Relaxed structures: I-4 Cu2ZnSnSe4(100) on F-43m InP(100)

1 cell of Cu2ZnSnSe4(100) on 4 of InP(100), with [010] along [001]; the film is strained by +3.9% and +3.7% in the plane and −5.2% along its normal. The learned potential PET-MAD placed the film on the substrate, for up to three pairs of terminations. DFT then relaxed up to 6 Å on each side of the interface, with the rest of the substrate held and the rest of the film rigid, and the same atoms of each slab alone.

The interface (16 Cu, 32 In, 32 P, 32 Se, 8 Sn and 8 Zn atoms), relaxed in r2SCAN+rVV10:
128
Lattice="4.162 4.162 0 -8.3241 8.3241 0 0 0 60.48" pbc="T T F"
P 0.004 6.188 7.5
P -4.158 10.35 7.5
In -1.606 6.25 9.323
In 1.603 6.253 9.333
In -5.768 10.412 9.323
In -2.56 10.415 9.333
P -2.086 4.17 10.734
P 2.081 4.167 10.731
P -6.248 8.332 10.734
P -2.081 8.329 10.731
In -0.003 0.025 12.23
In -0.002 4.137 12.225
In -4.165 4.187 12.23
In -4.164 8.3 12.225
P 0 2.081 13.694
P -4.162 6.243 13.694
P 0 6.243 13.694
P -4.162 10.405 13.694
In -2.081 2.081 15.165
In 2.081 2.081 15.165
In -6.243 6.243 15.165
In -2.081 6.243 15.165
P -2.081 4.162 16.637
P 2.081 4.162 16.637
P -6.243 8.324 16.637
P -2.081 8.324 16.637
In 0 0 18.108
In -4.162 4.162 18.108
In 0 4.162 18.108
In -4.162 8.324 18.108
P 0 2.081 19.58
P -4.162 6.243 19.58
P 0 6.243 19.58
P -4.162 10.405 19.58
In -2.081 2.081 21.051
In 2.081 2.081 21.051
In -6.243 6.243 21.051
In -2.081 6.243 21.051
P -2.081 4.162 22.523
P 2.081 4.162 22.523
P -6.243 8.324 22.523
P -2.081 8.324 22.523
In 0 0 23.994
In -4.162 4.162 23.994
In 0 4.162 23.994
In -4.162 8.324 23.994
P 0 2.081 25.466
P -4.162 6.243 25.466
P 0 6.243 25.466
P -4.162 10.405 25.466
In -2.085 2.101 26.937
In 2.086 2.09 26.925
In -2.076 6.238 26.944
In -2.086 10.387 26.932
P -2.096 4.163 28.421
P 2.069 4.168 28.398
P -6.224 8.326 28.386
P -2.061 8.321 28.411
In 0.009 0.131 29.802
In -4.146 8.117 29.844
In -4.165 4.239 29.94
In -0.009 4.17 29.881
P -0.191 2.101 31.379
Se -4.091 10.405 31.357
P -4.081 6.234 31.466
Se 0.006 6.246 31.463
Cu -2.162 6.244 32.615
Cu -2.021 2.064 32.65
Sn 1.924 2.066 32.723
Zn -6.022 6.255 32.703
Se -2.019 4.155 33.929
Se -2.162 8.297 33.97
Se 2.094 4.239 34.105
Se -6.236 8.26 34.17
Sn -4.158 4.158 35.391
Zn -0.034 4.178 35.394
Cu 4.152 4.157 35.395
Cu -4.123 8.317 35.382
Se -4.082 10.396 36.625
Se -0.096 2.057 36.674
Se -4.139 6.346 36.793
Se 0.016 6.175 36.852
Cu -2.066 2.078 38.085
Zn -6.245 6.253 38.086
Cu -2.079 6.251 38.076
Sn -6.232 10.403 38.078
Se -1.995 4.161 39.313
Se -2.18 8.302 39.372
Se 2.104 4.266 39.485
Se -6.227 8.256 39.544
Cu 0.002 0.008 40.769
Sn -4.151 4.16 40.771
Zn -0.002 4.172 40.778
Cu -4.147 8.321 40.778
Se -4.077 10.404 42.005
Se -0.099 2.059 42.064
Se 0.016 6.175 42.237
Se -4.139 6.346 42.177
Cu -2.066 2.078 43.47
Zn -6.245 6.253 43.471
Cu -2.079 6.251 43.461
Sn -6.232 10.403 43.463
Se -1.995 4.161 44.698
Se -2.18 8.302 44.757
Se 2.104 4.266 44.87
Se -6.227 8.256 44.929
Cu 0.002 0.008 46.153
Sn -4.151 4.16 46.155
Zn -0.002 4.172 46.163
Cu -4.147 8.321 46.162
Se -0.099 2.059 47.449
Se -4.077 10.404 47.39
Se 0.016 6.175 47.621
Se -4.139 6.346 47.562
Cu -2.073 6.323 48.836
Sn -6.236 10.405 48.799
Cu -2.057 2.073 48.921
Zn -2.087 10.321 48.893
Se -2.019 4.248 50.035
Se 2.058 4.167 50.259
Se -6.401 8.28 50.344
Se -1.92 8.293 50.251
Cu -4.142 8.293 50.673
Cu -0.124 0.82 51.299
Zn -0.086 4.16 51.528
Sn -3.855 4.585 51.926
Se 0.887 6.219 52.887
Se -0.837 2.225 52.998

The strained slab of I-4 Cu2ZnSnSe4(100) alone (16 Cu, 32 Se, 8 Sn and 8 Zn atoms), relaxed in r2SCAN+rVV10:
64
Lattice="4.162 4.162 0 -8.3241 8.3241 0 0 0 35.84" pbc="T T F"
Se -4.282 7.088 7.072
Se -4.129 9.553 7.112
Sn 1.673 1.79 8.126
Zn -6.272 6.328 8.495
Cu -2.864 6.395 8.741
Cu -2.053 2.08 9.336
Se -2.02 4.34 9.661
Se 2.127 4.026 9.785
Se -2.091 8.366 9.797
Se -6.331 8.251 9.993
Zn 0.095 4.2 11.136
Cu -4.165 8.312 11.125
Sn -4.133 4.161 11.228
Cu 4.089 4.173 11.209
Se -4.098 10.381 12.418
Se -0.109 2.094 12.457
Se 0.018 6.173 12.646
Se -4.137 6.345 12.587
Cu -2.064 2.076 13.88
Cu -2.077 6.249 13.87
Zn -6.243 6.252 13.88
Sn -6.23 10.402 13.873
Se -1.993 4.159 15.107
Se -2.178 8.3 15.166
Se 2.106 4.264 15.279
Se -6.225 8.254 15.339
Cu 0.004 0.006 16.563
Sn -4.149 4.158 16.565
Zn 0 4.17 16.572
Cu -4.145 8.319 16.572
Se -4.074 10.402 17.8
Se -0.097 2.057 17.858
Se 0.018 6.173 18.031
Se -4.137 6.345 17.971
Cu -2.064 2.076 19.264
Cu -2.077 6.249 19.255
Zn -6.243 6.252 19.265
Sn -6.23 10.402 19.257
Se -1.993 4.159 20.492
Se -2.178 8.3 20.551
Se 2.106 4.264 20.664
Se -6.225 8.254 20.723
Cu 0.004 0.006 21.947
Sn -4.149 4.158 21.95
Zn 0 4.17 21.957
Cu -4.145 8.319 21.956
Se -0.097 2.057 23.243
Se -4.074 10.402 23.184
Se 0.018 6.173 23.416
Se -4.137 6.345 23.356
Cu -2.071 6.321 24.631
Sn -6.234 10.404 24.593
Cu -2.055 2.071 24.715
Zn -2.085 10.319 24.687
Se -2.017 4.246 25.829
Se -1.918 8.291 26.045
Se 2.06 4.165 26.053
Se -6.399 8.279 26.138
Cu -4.14 8.291 26.467
Cu -0.122 0.818 27.093
Zn -0.084 4.158 27.322
Sn -3.853 4.583 27.72
Se 0.889 6.217 28.681
Se -0.835 2.224 28.792

The interface (16 Cu, 32 In, 32 P, 32 Se, 8 Sn and 8 Zn atoms), relaxed in r2SCAN+rVV10:
128
Lattice="4.162 4.162 0 -8.3241 8.3241 0 0 0 60.48" pbc="T T F"
P 0.004 6.188 7.238
P -4.158 10.35 7.238
In -1.606 6.25 9.06
In 1.603 6.253 9.071
In -5.768 10.412 9.06
In -2.56 10.415 9.071
P -2.086 4.17 10.472
P 2.081 4.167 10.468
P -6.248 8.332 10.472
P -2.081 8.329 10.468
In -0.003 0.025 11.967
In -0.002 4.137 11.963
In -4.165 4.187 11.967
In -4.164 8.3 11.963
P 0 2.081 13.431
P -4.162 6.243 13.431
P 0 6.243 13.431
P -4.162 10.405 13.431
In -2.081 2.081 14.903
In 2.081 2.081 14.903
In -6.243 6.243 14.903
In -2.081 6.243 14.903
P -2.081 4.162 16.374
P 2.081 4.162 16.374
P -6.243 8.324 16.374
P -2.081 8.324 16.374
In 0 0 17.846
In -4.162 4.162 17.846
In 0 4.162 17.846
In -4.162 8.324 17.846
P 0 2.081 19.317
P -4.162 6.243 19.317
P 0 6.243 19.317
P -4.162 10.405 19.317
In -2.081 2.081 20.789
In 2.081 2.081 20.789
In -6.243 6.243 20.789
In -2.081 6.243 20.789
P -2.081 4.162 22.26
P 2.081 4.162 22.26
P -6.243 8.324 22.26
P -2.081 8.324 22.26
In 0 0 23.732
In -4.162 4.162 23.732
In 0 4.162 23.732
In -4.162 8.324 23.732
P 0 2.081 25.203
P -4.162 6.243 25.203
P 0 6.243 25.203
P -4.162 10.405 25.203
In -2.102 6.259 26.632
In -2.08 10.351 26.647
In -2.042 2.095 26.709
In 2.065 2.104 26.728
P -2.075 4.23 28.105
P -6.199 8.24 28.129
P -2.063 8.308 28.153
P 1.958 4.199 28.269
In -4.178 12.318 29.532
In -0.167 5.162 29.618
In -4.117 7.89 29.575
In 0.05 8.036 29.646
P 0.784 2.011 30.53
P -4.049 5.936 31.193
Se -3.929 10.158 31.2
Se -0.992 3.123 31.298
Zn -5.932 6.08 32.517
Sn -6.194 10.119 32.607
Cu -2.609 6.105 32.844
Cu -1.917 1.966 33.15
Se -2.202 8.168 33.926
Se 2.063 4.029 34.068
Se -2.138 4.112 34.133
Se -6.225 8.007 34.123
Cu -4.156 8.159 35.385
Cu -4.165 12.313 35.362
Zn -0.03 4.024 35.453
Sn -0.147 8.181 35.494
Se -4.129 10.241 36.647
Se -0.131 1.881 36.689
Se -4.188 6.203 36.844
Se -0.033 6.031 36.903
Cu -2.128 6.107 38.127
Cu 2.047 6.096 38.136
Sn -6.281 10.26 38.129
Zn -2.132 10.272 38.137
Se -2.045 4.017 39.364
Se -2.229 8.158 39.423
Se 2.055 4.122 39.536
Se -6.276 8.112 39.596
Zn -0.051 4.029 40.829
Cu -4.196 8.177 40.829
Sn -0.038 8.179 40.822
Cu -4.209 12.35 40.82
Se -0.148 1.915 42.115
Se -4.126 10.26 42.057
Se -4.188 6.203 42.228
Se -0.033 6.031 42.288
Cu -2.128 6.107 43.512
Cu 2.047 6.096 43.521
Sn -6.281 10.26 43.514
Zn -2.132 10.272 43.522
Se -2.045 4.017 44.749
Se -2.229 8.158 44.808
Se 2.055 4.122 44.921
Se -6.276 8.112 44.98
Zn -0.051 4.029 46.214
Cu -4.196 8.177 46.213
Sn -0.038 8.179 46.206
Cu -4.209 12.35 46.204
Se -4.126 10.26 47.441
Se -0.148 1.915 47.5
Se -4.188 6.203 47.613
Se -0.033 6.031 47.673
Cu 2.066 5.997 48.939
Cu -2.127 6.087 48.926
Sn -6.284 10.244 48.89
Zn -2.135 10.27 48.926
Se -2.167 3.976 50.129
Se -2.135 8.165 50.182
Se 1.881 4.043 50.382
Se -6.114 8.128 50.424
Cu -4.202 12.347 50.672
Zn -0.378 4.786 51.418
Cu -3.938 7.468 51.467
Sn -0.067 8.287 51.833
Se 0.118 6.165 53.182
Se -4.354 6.128 53.251

The strained slab of I-4 Cu2ZnSnSe4(100) alone (16 Cu, 32 Se, 8 Sn and 8 Zn atoms), relaxed in r2SCAN+rVV10:
64
Lattice="4.162 4.162 0 -8.3241 8.3241 0 0 0 35.84" pbc="T T F"
Se -0.092 2.123 6.866
Se -4.261 10.115 6.932
Sn 1.931 1.977 8.255
Cu -1.402 1.646 8.662
Zn -2.897 10.634 8.703
Cu -2.172 6.104 9.424
Se -2.073 3.854 9.651
Se -2.132 8.348 9.683
Se 2.056 4.013 9.933
Se -6.226 8.256 9.97
Cu -4.057 8.136 11.146
Zn -0.068 4.028 11.171
Sn -0.015 8.182 11.198
Cu -4.175 12.337 11.158
Se -4.124 10.24 12.419
Se -0.149 1.911 12.479
Se -4.19 6.202 12.591
Se -0.035 6.03 12.651
Cu -2.13 6.106 13.875
Cu 2.045 6.095 13.884
Sn -6.283 10.259 13.877
Zn -2.134 10.271 13.884
Se -2.047 4.016 15.112
Se -2.232 8.157 15.17
Se 2.053 4.121 15.284
Se -6.278 8.111 15.343
Zn -0.053 4.027 16.577
Cu -4.198 8.176 16.576
Sn -0.04 8.178 16.569
Cu -4.211 12.349 16.567
Se -4.128 10.259 17.804
Se -0.151 1.914 17.863
Se -0.035 6.03 18.035
Se -4.19 6.202 17.976
Cu -2.13 6.106 19.259
Cu 2.045 6.095 19.268
Sn -6.283 10.259 19.262
Zn -2.134 10.271 19.269
Se -2.047 4.016 20.496
Se -2.232 8.157 20.555
Se 2.053 4.121 20.668
Se -6.278 8.111 20.728
Zn -0.053 4.027 21.961
Cu -4.198 8.176 21.961
Sn -0.04 8.178 21.954
Cu -4.211 12.349 21.952
Se -0.151 1.914 23.247
Se -4.128 10.259 23.189
Se -0.035 6.03 23.42
Se -4.19 6.202 23.36
Sn -6.286 10.242 24.637
Cu 2.064 5.995 24.686
Cu -2.13 6.085 24.673
Zn -2.138 10.269 24.673
Se -2.169 3.975 25.877
Se -2.138 8.164 25.93
Se 1.879 4.042 26.129
Se -6.116 8.127 26.172
Cu -4.204 12.345 26.42
Zn -0.38 4.785 27.166
Cu -3.941 7.467 27.214
Sn -0.07 8.286 27.58
Se 0.116 6.164 28.93
Se -4.356 6.127 28.998

The interface (16 Cu, 32 In, 32 P, 32 Se, 8 Sn and 8 Zn atoms), relaxed in r2SCAN+rVV10:
128
Lattice="4.162 4.162 0 -8.3241 8.3241 0 0 0 60.48" pbc="T T F"
In -0.001 0.005 7.894
In -4.163 4.167 7.894
P 0.001 2.387 8.101
P 0.001 5.946 8.099
P -4.161 6.549 8.101
P -4.161 10.108 8.099
In -2.08 6.242 9.654
In 2.078 6.243 9.655
In -6.242 10.404 9.654
In -2.084 10.405 9.655
P -2.088 4.161 11.142
P 2.088 4.16 11.143
P -6.25 8.323 11.142
P -2.074 8.322 11.143
In 0 0 12.606
In -4.162 4.162 12.606
In 0 4.162 12.606
In -4.162 8.324 12.606
P 0 2.081 14.077
P -4.162 6.243 14.077
P 0 6.243 14.077
P -4.162 10.405 14.077
In -2.081 2.081 15.549
In 2.081 2.081 15.549
In -6.243 6.243 15.549
In -2.081 6.243 15.549
P -2.081 4.162 17.02
P 2.081 4.162 17.02
P -6.243 8.324 17.02
P -2.081 8.324 17.02
In 0 0 18.492
In -4.162 4.162 18.492
In 0 4.162 18.492
In -4.162 8.324 18.492
P 0 2.081 19.963
P -4.162 6.243 19.963
P 0 6.243 19.963
P -4.162 10.405 19.963
In -2.081 2.081 21.435
In 2.081 2.081 21.435
In -6.243 6.243 21.435
In -2.081 6.243 21.435
P -2.081 4.162 22.906
P 2.081 4.162 22.906
P -6.243 8.324 22.906
P -2.081 8.324 22.906
In 0 0 24.378
In -4.162 4.162 24.378
In 0 4.162 24.378
In -4.162 8.324 24.378
P 0.03 2.085 25.834
P 0.022 6.231 25.85
P -4.192 6.253 25.844
P -4.189 10.397 25.841
In 2.132 6.145 27.344
In -2.094 6.242 27.324
In 2.077 2.075 27.391
In -6.285 6.322 27.353
P -2.244 4.102 28.769
P -1.892 8.365 28.782
P 2.398 4.108 28.902
P -6.558 8.359 28.921
In 0.052 4.451 29.597
In -4.198 8.13 29.608
Se -4.079 5.972 31.105
Se 0.037 6.563 31.089
Sn -2.35 10.29 32.181
Zn -2.007 6.36 32.379
Cu 1.766 6.195 32.582
Cu -4.969 10.287 32.678
Se 2.561 4.113 33.397
Se -1.831 4.107 33.539
Se -5.89 8.336 33.609
Se -1.772 8.294 33.858
Sn 0.373 4.138 34.907
Zn -7.945 8.4 34.905
Cu -3.785 4.161 34.952
Cu -3.895 8.363 34.95
Se -3.747 6.249 36.192
Se -3.92 10.432 36.236
Se 0.366 6.338 36.348
Se 0.36 2.004 36.407
Cu -1.735 2.08 37.631
Sn -5.888 6.233 37.633
Zn -1.739 6.245 37.641
Cu -5.884 10.393 37.64
Se -1.837 4.131 38.927
Se 2.51 4.152 38.868
Se -5.877 8.419 39.04
Se -1.721 8.247 39.099
Cu -3.803 4.15 40.333
Sn 0.355 4.152 40.326
Zn -7.982 8.326 40.333
Cu -3.816 8.323 40.324
Se -3.733 6.233 41.56
Se -3.918 10.374 41.619
Se 0.366 6.338 41.732
Se 0.36 2.004 41.792
Cu -1.735 2.08 43.016
Sn -5.888 6.233 43.018
Zn -1.739 6.245 43.025
Cu -5.884 10.393 43.025
Se -1.837 4.131 44.311
Se 2.51 4.152 44.253
Se -5.877 8.419 44.425
Se -1.721 8.247 44.484
Cu -3.803 4.15 45.717
Sn 0.355 4.152 45.71
Zn -7.982 8.326 45.718
Cu -3.816 8.323 45.708
Se -3.733 6.233 46.945
Se -3.918 10.374 47.004
Se 0.366 6.338 47.117
Se 0.36 2.004 47.176
Cu -1.729 2.152 48.391
Sn -5.893 6.235 48.354
Zn -1.744 6.151 48.448
Cu -5.875 10.389 48.476
Se 2.487 4.239 49.59
Se -1.577 4.122 49.806
Se -5.923 8.32 49.814
Se -1.895 8.272 49.899
Cu -3.798 4.122 50.227
Cu -3.942 9.136 50.853
Zn -8.067 8.313 51.083
Sn 0.65 4.576 51.481
Se 1.23 2.048 52.442
Se -4.656 10.541 52.553
